Relaxed structures from a DFT study of tricarbonyl(2,3-dimethylbutadiene)ruthenium adsorbed on TiN(111), with a full layer of O in the places of the next N, and H on one O in three

They can include metastable forms and reference structures, such as a clean host or a free molecule. Learned potentials proposed many of the starting structures, and made any amorphous part.

A slab (C9H14N36O27RuTi48), relaxed in r2SCAN+rVV10 with the first 48 atoms held:
135
Lattice="10.3475 0 0 -5.1737 8.9612 0 0 0 31" pbc="T T F"
O 1.725 0 5
O 6.898 0 5
O -0.862 1.494 5
O 4.311 1.494 5
O 1.725 2.987 5
O 6.898 2.987 5
O -0.862 4.481 5
O 4.311 4.481 5
O -3.449 5.974 5
O 1.725 5.974 5
O -0.862 7.468 5
O 4.311 7.468 5
Ti 3.449 0 5.95
Ti 8.623 0 5.95
Ti 0.862 1.494 5.95
Ti 6.036 1.494 5.95
Ti -1.725 2.987 5.95
Ti 3.449 2.987 5.95
Ti 0.862 4.481 5.95
Ti 6.036 4.481 5.95
Ti -1.725 5.974 5.95
Ti 3.449 5.974 5.95
Ti -4.311 7.468 5.95
Ti 0.862 7.468 5.95
N 0 0 7.17
N 5.174 0 7.17
N 2.587 1.494 7.17
N 7.761 1.494 7.17
N 0 2.987 7.17
N 5.174 2.987 7.17
N -2.587 4.481 7.17
N 2.587 4.481 7.17
N 0 5.974 7.17
N 5.174 5.974 7.17
N -2.587 7.468 7.17
N 2.587 7.468 7.17
Ti 1.725 0 8.389
Ti 6.898 0 8.389
Ti -0.862 1.494 8.389
Ti 4.311 1.494 8.389
Ti 1.725 2.987 8.389
Ti 6.898 2.987 8.389
Ti -0.862 4.481 8.389
Ti 4.311 4.481 8.389
Ti -3.449 5.974 8.389
Ti 1.725 5.974 8.389
Ti -0.862 7.468 8.389
Ti 4.311 7.468 8.389
N 0.862 1.497 9.617
N 6.034 1.497 9.616
N -1.719 2.987 9.615
N 3.453 2.987 9.617
N 0.861 4.476 9.614
N 6.034 4.476 9.613
N -1.726 5.979 9.615
N 3.447 5.978 9.616
N -4.307 7.468 9.615
N 0.867 7.469 9.616
N -1.726 8.959 9.614
N 3.447 8.957 9.613
Ti 5.174 0 10.841
Ti 2.588 1.492 10.842
Ti 7.762 1.491 10.837
Ti -2.586 4.479 10.833
Ti 2.587 4.479 10.84
Ti 0.001 5.973 10.837
Ti 5.173 5.973 10.836
Ti 5.173 8.96 10.84
Ti 0.003 2.988 10.856
Ti 5.174 2.989 10.857
Ti -2.586 7.47 10.856
Ti 2.587 7.47 10.857
N -0.856 1.5 12.068
N 4.315 1.501 12.073
N 1.714 2.987 12.073
N 6.887 2.985 12.066
N -0.853 4.468 12.066
N 4.317 4.469 12.069
N -3.445 5.982 12.062
N 1.729 5.982 12.069
N -0.874 7.47 12.069
N 4.298 7.468 12.069
N -3.441 8.95 12.071
N 1.731 8.95 12.071
Ti 8.546 2.985 13.245
Ti 6.074 4.551 13.249
Ti -1.684 5.909 13.238
Ti 3.491 5.908 13.246
Ti 5.96 7.468 13.247
Ti 3.489 0.069 13.269
Ti 8.661 0.072 13.259
Ti 0.902 1.423 13.252
Ti 6.074 1.426 13.253
Ti 3.372 2.986 13.26
Ti 0.903 4.551 13.259
Ti 0.781 7.466 13.252
O 2.584 1.491 14.275
O 7.76 1.495 14.274
O 2.585 4.481 14.275
O 7.762 4.475 14.259
O -0.006 5.969 14.272
O 5.172 5.97 14.272
O 0 8.957 14.274
O 5.17 8.955 14.273
O -0.002 2.984 14.388
O 5.178 2.99 14.378
O -2.592 7.456 14.377
O 2.585 7.464 14.389
H 5.269 3.033 15.342
H -2.595 7.351 15.34
H 0.008 2.968 15.351
H 2.57 7.463 15.351
H 7.212 3.606 16.431
H -2.143 5.363 16.444
H 3.658 4.842 16.452
H 5.298 7.766 16.472
C 6.419 3.655 17.167
C -2.598 6.014 17.181
C 5.614 4.847 17.292
C 6.314 6.087 17.297
H 5.917 2.709 17.355
C 4.125 4.755 17.441
H -2.048 6.931 17.379
C 5.621 7.407 17.457
H 3.839 3.785 17.85
H -4.044 8.152 17.867
H 3.711 5.531 18.083
H 4.745 7.354 18.103
Ru 7.133 4.797 18.908
O -0.556 3.304 19.081
C -1.556 3.864 19.08
C 6.074 3.791 20.144
C -2.918 6.215 20.157
O 5.421 3.17 20.849
O -2.736 7.093 20.869

A slab (C9H14N36O27RuTi48), relaxed in r2SCAN+rVV10 with the first 48 atoms held:
135
Lattice="10.3475 0 0 -5.1737 8.9612 0 0 0 31" pbc="T T F"
O 1.725 0 5
O 6.898 0 5
O -0.862 1.494 5
O 4.311 1.494 5
O 1.725 2.987 5
O 6.898 2.987 5
O -0.862 4.481 5
O 4.311 4.481 5
O -3.449 5.974 5
O 1.725 5.974 5
O -0.862 7.468 5
O 4.311 7.468 5
Ti 3.449 0 5.95
Ti 8.623 0 5.95
Ti 0.862 1.494 5.95
Ti 6.036 1.494 5.95
Ti -1.725 2.987 5.95
Ti 3.449 2.987 5.95
Ti 0.862 4.481 5.95
Ti 6.036 4.481 5.95
Ti -1.725 5.974 5.95
Ti 3.449 5.974 5.95
Ti -4.311 7.468 5.95
Ti 0.862 7.468 5.95
N 0 0 7.17
N 5.174 0 7.17
N 2.587 1.494 7.17
N 7.761 1.494 7.17
N 0 2.987 7.17
N 5.174 2.987 7.17
N -2.587 4.481 7.17
N 2.587 4.481 7.17
N 0 5.974 7.17
N 5.174 5.974 7.17
N -2.587 7.468 7.17
N 2.587 7.468 7.17
Ti 1.725 0 8.389
Ti 6.898 0 8.389
Ti -0.862 1.494 8.389
Ti 4.311 1.494 8.389
Ti 1.725 2.987 8.389
Ti 6.898 2.987 8.389
Ti -0.862 4.481 8.389
Ti 4.311 4.481 8.389
Ti -3.449 5.974 8.389
Ti 1.725 5.974 8.389
Ti -0.862 7.468 8.389
Ti 4.311 7.468 8.389
N 0.86 1.497 9.617
N 6.035 1.497 9.616
N -1.72 2.987 9.617
N 3.453 2.988 9.616
N 0.86 4.477 9.613
N 6.034 4.477 9.614
N -1.727 5.978 9.616
N 3.447 5.979 9.615
N -4.308 7.469 9.616
N 0.866 7.468 9.615
N -1.727 8.957 9.614
N 3.448 8.958 9.614
Ti 10.347 -0.001 10.841
Ti 2.587 1.493 10.839
Ti 7.761 1.493 10.841
Ti -2.587 4.479 10.839
Ti 2.586 4.479 10.835
Ti -0.003 5.974 10.838
Ti 5.172 5.974 10.837
Ti -0.001 8.959 10.838
Ti 0.002 2.99 10.857
Ti 5.176 2.987 10.854
Ti -2.586 7.469 10.857
Ti 2.588 7.47 10.856
N -0.859 1.5 12.073
N 4.315 1.502 12.067
N 1.712 2.986 12.068
N 6.888 2.988 12.069
N -0.857 4.47 12.07
N 4.318 4.469 12.067
N -3.444 5.982 12.069
N 1.73 5.981 12.063
N -0.877 7.467 12.069
N 4.297 7.469 12.07
N -3.444 8.951 12.071
N 1.733 8.95 12.069
Ti 6.075 1.427 13.24
Ti 3.488 5.909 13.248
Ti 0.787 7.465 13.242
Ti 5.955 7.467 13.25
Ti 3.486 0.07 13.256
Ti 8.662 0.067 13.269
Ti 0.901 1.425 13.255
Ti 3.367 2.989 13.251
Ti 8.545 2.987 13.258
Ti 0.902 4.549 13.251
Ti 6.079 4.551 13.256
Ti -1.681 5.906 13.255
O 2.588 1.492 14.273
O 7.756 1.492 14.272
O 2.589 4.481 14.266
O 7.758 4.479 14.275
O 0.002 5.972 14.274
O 5.171 5.965 14.262
O 0 8.959 14.27
O 5.172 8.958 14.271
O 0.002 2.987 14.377
O 5.172 2.983 14.384
O -2.596 7.465 14.388
O 2.575 7.457 14.394
H 0.076 3.048 15.337
H 5.168 2.983 15.347
H -2.647 7.46 15.35
H 2.535 7.38 15.359
H 6.319 0.365 16.293
H -0.351 7.923 16.284
O 1.117 4.084 16.847
O 4.97 7.151 16.973
H 7.841 0.836 17.057
H -1.061 6.537 17.126
C 6.787 0.625 17.241
C 1.637 5.001 17.302
C -0.69 7.556 17.251
C 3.941 6.862 17.384
H 6.332 1.558 17.595
H -1.531 8.181 17.578
Ru 2.305 6.479 18.319
C 0.375 7.598 18.305
C 1.448 8.537 18.298
H 8.472 0.055 19.279
H -0.337 5.83 19.3
C 0.384 6.638 19.376
C 2.405 8.406 19.365
C 3.127 5.458 19.703
H 0.581 6.958 20.391
H 2.066 8.269 20.384
O 3.579 4.877 20.579

A slab (C9H14N36O27RuTi48), relaxed in r2SCAN+rVV10 with the first 48 atoms held:
135
Lattice="10.3475 0 0 -5.1737 8.9612 0 0 0 31" pbc="T T F"
O 1.725 0 5
O 6.898 0 5
O -0.862 1.494 5
O 4.311 1.494 5
O 1.725 2.987 5
O 6.898 2.987 5
O -0.862 4.481 5
O 4.311 4.481 5
O -3.449 5.974 5
O 1.725 5.974 5
O -0.862 7.468 5
O 4.311 7.468 5
Ti 3.449 0 5.95
Ti 8.623 0 5.95
Ti 0.862 1.494 5.95
Ti 6.036 1.494 5.95
Ti -1.725 2.987 5.95
Ti 3.449 2.987 5.95
Ti 0.862 4.481 5.95
Ti 6.036 4.481 5.95
Ti -1.725 5.974 5.95
Ti 3.449 5.974 5.95
Ti -4.311 7.468 5.95
Ti 0.862 7.468 5.95
N 0 0 7.17
N 5.174 0 7.17
N 2.587 1.494 7.17
N 7.761 1.494 7.17
N 0 2.987 7.17
N 5.174 2.987 7.17
N -2.587 4.481 7.17
N 2.587 4.481 7.17
N 0 5.974 7.17
N 5.174 5.974 7.17
N -2.587 7.468 7.17
N 2.587 7.468 7.17
Ti 1.725 0 8.389
Ti 6.898 0 8.389
Ti -0.862 1.494 8.389
Ti 4.311 1.494 8.389
Ti 1.725 2.987 8.389
Ti 6.898 2.987 8.389
Ti -0.862 4.481 8.389
Ti 4.311 4.481 8.389
Ti -3.449 5.974 8.389
Ti 1.725 5.974 8.389
Ti -0.862 7.468 8.389
Ti 4.311 7.468 8.389
N 0.86 1.498 9.616
N 6.035 1.497 9.617
N -1.721 2.987 9.616
N 3.454 2.988 9.615
N 0.86 4.477 9.613
N 6.034 4.477 9.613
N -1.726 5.977 9.617
N 3.447 5.979 9.616
N -4.307 7.469 9.616
N 0.867 7.468 9.616
N -1.726 8.957 9.613
N 3.447 8.958 9.614
Ti 0 0 10.838
Ti 2.587 1.493 10.836
Ti 7.759 1.493 10.842
Ti 2.586 4.48 10.836
Ti 7.759 4.478 10.84
Ti 0 5.973 10.839
Ti 5.174 5.974 10.836
Ti 0.001 8.959 10.839
Ti 0 2.989 10.858
Ti 5.175 2.989 10.856
Ti -2.585 7.47 10.854
Ti 2.588 7.47 10.858
N -0.859 1.502 12.07
N 4.316 1.502 12.065
N 1.711 2.987 12.066
N 6.886 2.987 12.072
N -0.855 4.469 12.07
N 4.318 4.47 12.066
N -3.445 5.982 12.067
N 1.728 5.982 12.069
N -0.873 7.467 12.07
N 4.299 7.47 12.069
N -3.443 8.948 12.068
N 1.73 8.952 12.074
Ti 0.901 1.425 13.247
Ti 3.37 2.988 13.243
Ti -1.681 5.905 13.248
Ti 3.487 5.907 13.244
Ti 3.488 0.072 13.252
Ti 8.662 0.072 13.263
Ti 6.073 1.43 13.252
Ti 8.545 2.988 13.254
Ti 0.905 4.549 13.261
Ti 6.074 4.549 13.257
Ti 0.784 7.469 13.257
Ti 5.953 7.467 13.25
O 2.591 1.489 14.266
O 7.755 1.494 14.282
O -2.588 4.482 14.268
O 2.588 4.476 14.276
O -0.001 5.97 14.274
O 5.176 5.969 14.269
O -0.007 8.955 14.269
O 5.174 8.958 14.271
O 0.001 2.981 14.377
O 5.155 2.995 14.394
O -2.59 7.465 14.383
O 2.589 7.465 14.378
H 0.082 2.931 15.337
H 2.666 7.4 15.337
H -2.602 7.467 15.345
H 5.047 3.046 15.354
H 7.059 3.068 16.341
H 6.11 1.286 16.362
O 1.471 2.501 16.855
O 3.679 6.374 16.863
H 4.65 0.5 16.958
H 7.022 4.701 17
C 5.596 0.95 17.259
C 2.43 2.925 17.323
C 7.107 3.645 17.261
C 3.799 5.331 17.329
H 6.206 0.155 17.701
H 8.107 3.497 17.683
C 5.388 2.02 18.286
C 6.088 3.261 18.289
Ru 3.879 3.691 18.311
H 3.786 0.961 19.25
C 4.427 1.831 19.341
C 5.752 4.174 19.349
H 6.166 5.173 19.267
C 2.804 4.296 19.757
H 4.695 2.072 20.363
H 5.681 3.812 20.368
O 2.202 4.634 20.669

A slab (C9H14N36O27RuTi48), relaxed in r2SCAN+rVV10 with the first 48 atoms held:
135
Lattice="10.3475 0 0 -5.1737 8.9612 0 0 0 31" pbc="T T F"
O 1.725 0 5
O 6.898 0 5
O -0.862 1.494 5
O 4.311 1.494 5
O 1.725 2.987 5
O 6.898 2.987 5
O -0.862 4.481 5
O 4.311 4.481 5
O -3.449 5.974 5
O 1.725 5.974 5
O -0.862 7.468 5
O 4.311 7.468 5
Ti 3.449 0 5.95
Ti 8.623 0 5.95
Ti 0.862 1.494 5.95
Ti 6.036 1.494 5.95
Ti -1.725 2.987 5.95
Ti 3.449 2.987 5.95
Ti 0.862 4.481 5.95
Ti 6.036 4.481 5.95
Ti -1.725 5.974 5.95
Ti 3.449 5.974 5.95
Ti -4.311 7.468 5.95
Ti 0.862 7.468 5.95
N 0 0 7.17
N 5.174 0 7.17
N 2.587 1.494 7.17
N 7.761 1.494 7.17
N 0 2.987 7.17
N 5.174 2.987 7.17
N -2.587 4.481 7.17
N 2.587 4.481 7.17
N 0 5.974 7.17
N 5.174 5.974 7.17
N -2.587 7.468 7.17
N 2.587 7.468 7.17
Ti 1.725 0 8.389
Ti 6.898 0 8.389
Ti -0.862 1.494 8.389
Ti 4.311 1.494 8.389
Ti 1.725 2.987 8.389
Ti 6.898 2.987 8.389
Ti -0.862 4.481 8.389
Ti 4.311 4.481 8.389
Ti -3.449 5.974 8.389
Ti 1.725 5.974 8.389
Ti -0.862 7.468 8.389
Ti 4.311 7.468 8.389
N 0.861 1.497 9.615
N 6.034 1.498 9.616
N -1.721 2.988 9.616
N 3.454 2.988 9.616
N 0.86 4.477 9.613
N 6.034 4.477 9.614
N -1.726 5.978 9.616
N 3.448 5.979 9.616
N -4.307 7.468 9.616
N 0.867 7.469 9.616
N -1.726 8.957 9.614
N 3.447 8.958 9.614
Ti 5.174 -0.001 10.839
Ti 2.586 1.492 10.837
Ti 7.76 1.493 10.84
Ti 2.588 4.481 10.836
Ti 7.759 4.48 10.839
Ti 0 5.975 10.836
Ti 5.172 5.974 10.84
Ti 5.173 8.96 10.838
Ti 0.001 2.989 10.856
Ti 5.175 2.989 10.858
Ti -2.586 7.469 10.856
Ti 2.589 7.47 10.858
N -0.858 1.502 12.068
N 4.317 1.501 12.068
N 1.713 2.986 12.064
N 6.885 2.987 12.072
N -0.858 4.47 12.065
N 4.318 4.47 12.07
N -3.445 5.982 12.07
N 1.731 5.985 12.066
N -0.875 7.468 12.07
N 4.299 7.468 12.071
N -3.443 8.95 12.07
N 1.73 8.95 12.071
Ti 3.368 2.987 13.245
Ti 0.899 4.548 13.244
Ti 3.49 0.07 13.257
Ti 8.664 0.07 13.257
Ti 0.9 1.426 13.251
Ti 6.076 1.424 13.254
Ti 8.544 2.987 13.253
Ti 6.078 4.551 13.261
Ti -1.682 5.903 13.251
Ti 3.489 5.904 13.252
Ti 0.782 7.467 13.253
Ti 5.956 7.467 13.251
O 10.346 -0.001 14.278
O 2.584 1.487 14.264
O 7.76 1.49 14.276
O 2.581 4.478 14.274
O 7.76 4.478 14.274
O 0 5.969 14.271
O 5.171 5.971 14.274
O -0.003 8.957 14.274
O -0.001 2.989 14.359
O 5.167 2.984 14.387
O -2.585 7.462 14.385
O 2.585 7.464 14.388
H 5.151 2.98 15.35
H 0.043 3.066 15.326
H -2.571 7.45 15.348
H 2.585 7.456 15.351
H 2.766 3.376 16.44
H -3.943 8.826 16.461
H 8.943 1.517 16.588
H 1.075 4.402 16.551
C 2.742 2.567 17.162
C 1.551 1.776 17.304
H 3.677 2.025 17.264
C 0.418 3.937 17.279
C 1.597 0.281 17.407
C 0.322 2.496 17.381
H -0.495 4.493 17.466
C -1.004 1.817 17.564
H -2.554 8.904 17.575
H 8.624 2.501 18.015
H 9.411 0.925 18.185
H -4.208 8.847 18.203
Ru 1.669 3.255 18.957
C 2.654 4.882 19.135
O 3.24 5.867 19.148
C 2.686 2.141 20.131
C 0.296 3.559 20.258
O 3.313 1.452 20.797
O -0.555 3.748 21.001

A slab (C9H14N36O27RuTi48), relaxed in rev-vdW-DF2 with the first 48 atoms held:
135
Lattice="10.362 0 0 -5.181 8.9737 0 0 0 31.0434" pbc="T T F"
O 1.727 0 5.007
O 6.908 0 5.007
O -0.863 1.496 5.007
O 4.317 1.496 5.007
O 1.727 2.991 5.007
O 6.908 2.991 5.007
O -0.863 4.487 5.007
O 4.317 4.487 5.007
O -3.454 5.982 5.007
O 1.727 5.982 5.007
O -0.863 7.479 5.007
O 4.317 7.479 5.007
Ti 3.454 0 5.958
Ti 8.635 0 5.958
Ti 0.863 1.496 5.958
Ti 6.045 1.496 5.958
Ti -1.727 2.991 5.958
Ti 3.454 2.991 5.958
Ti 0.863 4.487 5.958
Ti 6.045 4.487 5.958
Ti -1.727 5.982 5.958
Ti 3.454 5.982 5.958
Ti -4.317 7.479 5.958
Ti 0.863 7.479 5.958
N 0 0 7.18
N 5.181 0 7.18
N 2.591 1.496 7.18
N 7.772 1.496 7.18
N 0 2.991 7.18
N 5.181 2.991 7.18
N -2.591 4.487 7.18
N 2.591 4.487 7.18
N 0 5.982 7.18
N 5.181 5.982 7.18
N -2.591 7.479 7.18
N 2.591 7.479 7.18
Ti 1.727 0 8.401
Ti 6.908 0 8.401
Ti -0.863 1.496 8.401
Ti 4.317 1.496 8.401
Ti 1.727 2.991 8.401
Ti 6.908 2.991 8.401
Ti -0.863 4.487 8.401
Ti 4.317 4.487 8.401
Ti -3.454 5.982 8.401
Ti 1.727 5.982 8.401
Ti -0.863 7.479 8.401
Ti 4.317 7.479 8.401
N 0.863 1.499 9.63
N 6.043 1.499 9.63
N -1.722 2.991 9.629
N 3.458 2.992 9.63
N 0.862 4.483 9.627
N 6.042 4.483 9.626
N -1.728 5.987 9.628
N 3.451 5.987 9.629
N -4.313 7.479 9.628
N 0.867 7.479 9.629
N -1.729 8.971 9.628
N 3.452 8.97 9.627
Ti -2.589 4.486 10.849
Ti 5.181 0 10.855
Ti 10.361 0 10.854
Ti 2.59 1.495 10.856
Ti 7.772 1.494 10.852
Ti 0.002 2.992 10.872
Ti 5.181 2.993 10.871
Ti 2.59 4.486 10.854
Ti 0 5.982 10.852
Ti 5.179 5.982 10.85
Ti -2.589 7.481 10.871
Ti 2.591 7.48 10.872
N -0.858 1.503 12.083
N 4.321 1.503 12.087
N 1.715 2.991 12.087
N 6.897 2.99 12.08
N -0.856 4.475 12.082
N 4.322 4.476 12.082
N -3.45 5.991 12.076
N 1.731 5.991 12.083
N -0.876 7.481 12.084
N 4.303 7.479 12.083
N -3.446 8.963 12.086
N 1.733 8.963 12.086
Ti 3.494 0.069 13.285
Ti 8.673 0.072 13.275
Ti 0.902 1.426 13.27
Ti 6.082 1.429 13.271
Ti 3.377 2.99 13.274
Ti 8.557 2.991 13.265
Ti 0.903 4.557 13.276
Ti 6.082 4.556 13.263
Ti -1.688 5.918 13.258
Ti 3.496 5.916 13.264
Ti 0.782 7.476 13.269
Ti 5.967 7.478 13.262
O 2.587 1.494 14.302
O 7.77 1.497 14.301
O 2.589 4.487 14.301
O 7.771 4.482 14.292
O -0.005 5.978 14.299
O 5.179 5.979 14.296
O 0 8.97 14.3
O 5.177 8.967 14.3
O -0.002 2.988 14.414
O 5.183 2.994 14.398
O -2.597 7.468 14.401
O 2.588 7.475 14.413
H 0.003 2.977 15.388
H 5.262 3.042 15.374
H -2.622 7.379 15.375
H 2.565 7.477 15.386
H 7.057 3.667 16.495
H -2.39 5.448 16.506
H 3.426 4.761 16.572
H 5.031 7.785 16.567
C 6.257 3.675 17.239
C -2.863 6.085 17.257
H 5.799 2.698 17.429
C 5.403 4.835 17.39
C 6.059 6.107 17.395
H -2.337 7.024 17.462
C 3.917 4.68 17.559
C 5.323 7.406 17.563
H 3.675 3.687 17.963
H -4.388 8.167 18.018
H 3.478 5.435 18.224
H 4.42 7.315 18.18
Ru 6.955 4.83 18.988
O -0.677 3.43 19.051
C -1.704 3.955 19.1
C 5.959 3.77 20.243
C -3.134 6.243 20.259
O 5.341 3.115 20.964
O -2.967 7.119 20.99

A slab (C9H14N36O27RuTi48), relaxed in vdW-DF2 with the first 48 atoms held:
135
Lattice="10.6041 0 0 -5.3021 9.1834 0 0 0 31.7688" pbc="T T F"
O 1.768 0 5.124
O 7.069 0 5.124
O -0.883 1.531 5.124
O 4.418 1.531 5.124
O 1.768 3.061 5.124
O 7.069 3.061 5.124
O -0.883 4.592 5.124
O 4.418 4.592 5.124
O -3.535 6.122 5.124
O 1.768 6.122 5.124
O -0.883 7.653 5.124
O 4.418 7.653 5.124
Ti 3.534 0 6.098
Ti 8.837 0 6.098
Ti 0.883 1.531 6.098
Ti 6.186 1.531 6.098
Ti -1.768 3.061 6.098
Ti 3.534 3.061 6.098
Ti 0.883 4.592 6.098
Ti 6.186 4.592 6.098
Ti -1.768 6.122 6.098
Ti 3.534 6.122 6.098
Ti -4.418 7.653 6.098
Ti 0.883 7.653 6.098
N 0 0 7.348
N 5.302 0 7.348
N 2.651 1.531 7.348
N 7.953 1.531 7.348
N 0 3.061 7.348
N 5.302 3.061 7.348
N -2.651 4.592 7.348
N 2.651 4.592 7.348
N 0 6.122 7.348
N 5.302 6.122 7.348
N -2.651 7.653 7.348
N 2.651 7.653 7.348
Ti 1.768 0 8.597
Ti 7.069 0 8.597
Ti -0.883 1.531 8.597
Ti 4.418 1.531 8.597
Ti 1.768 3.061 8.597
Ti 7.069 3.061 8.597
Ti -0.883 4.592 8.597
Ti 4.418 4.592 8.597
Ti -3.535 6.122 8.597
Ti 1.768 6.122 8.597
Ti -0.883 7.653 8.597
Ti 4.418 7.653 8.597
N 6.183 4.587 9.85
N 0.882 1.535 9.853
N 6.184 1.535 9.853
N -1.762 3.062 9.852
N 3.539 3.062 9.853
N 0.881 4.587 9.851
N -1.769 6.127 9.852
N 3.532 6.127 9.852
N -4.413 7.654 9.852
N 0.888 7.654 9.853
N -1.77 9.18 9.851
N 3.532 9.179 9.851
Ti 5.302 -0.001 11.1
Ti 10.603 -0.001 11.098
Ti 2.65 1.53 11.1
Ti 7.953 1.53 11.097
Ti 0.002 3.064 11.132
Ti 5.303 3.064 11.131
Ti -2.65 4.59 11.094
Ti 2.65 4.591 11.099
Ti 0 6.121 11.097
Ti 5.301 6.122 11.095
Ti -2.65 7.656 11.131
Ti 2.652 7.656 11.131
N -0.879 1.537 12.366
N 4.421 1.537 12.367
N 1.757 3.061 12.369
N 7.06 3.06 12.363
N -0.877 4.582 12.365
N 4.422 4.582 12.364
N -3.531 6.129 12.359
N 1.77 6.129 12.365
N -0.894 7.655 12.365
N 4.406 7.654 12.364
N -3.529 9.175 12.367
N 1.773 9.174 12.367
Ti 3.581 0.082 13.596
Ti 8.882 0.084 13.589
Ti 0.929 1.45 13.582
Ti 6.23 1.453 13.581
Ti 3.444 3.061 13.585
Ti 8.745 3.063 13.579
Ti 0.931 4.674 13.59
Ti 6.231 4.673 13.578
Ti -1.721 6.046 13.572
Ti 3.584 6.045 13.575
Ti 0.79 7.653 13.581
Ti 6.096 7.654 13.573
O 2.649 1.528 14.61
O 7.952 1.531 14.61
O 2.651 4.592 14.61
O 7.952 4.589 14.604
O -0.004 6.119 14.608
O 5.301 6.12 14.605
O -0.001 9.181 14.609
O 5.299 9.177 14.61
O -0.002 3.059 14.728
O 5.302 3.062 14.711
O -2.655 7.648 14.713
O 2.649 7.65 14.727
H 0 3.05 15.699
H 5.352 3.089 15.684
H -2.672 7.59 15.685
H 2.63 7.652 15.698
H 5.115 7.958 16.947
H 7.144 3.81 16.975
H 3.522 4.969 16.963
H -2.508 5.631 16.972
C 6.328 3.845 17.686
C -2.997 6.281 17.686
C 5.498 5.026 17.803
C 6.163 6.294 17.801
H 5.85 2.886 17.869
H -2.483 7.221 17.869
C 5.421 7.611 17.941
C 3.993 4.889 17.951
H 3.735 3.908 18.355
H -4.531 8.377 18.363
H 3.556 5.648 18.599
H 4.533 7.537 18.569
Ru 7.052 5.021 19.487
O -0.789 3.576 19.624
C -1.812 4.111 19.641
C 6 3.961 20.767
C -3.277 6.491 20.762
O 5.356 3.319 21.477
O -3.113 7.388 21.47
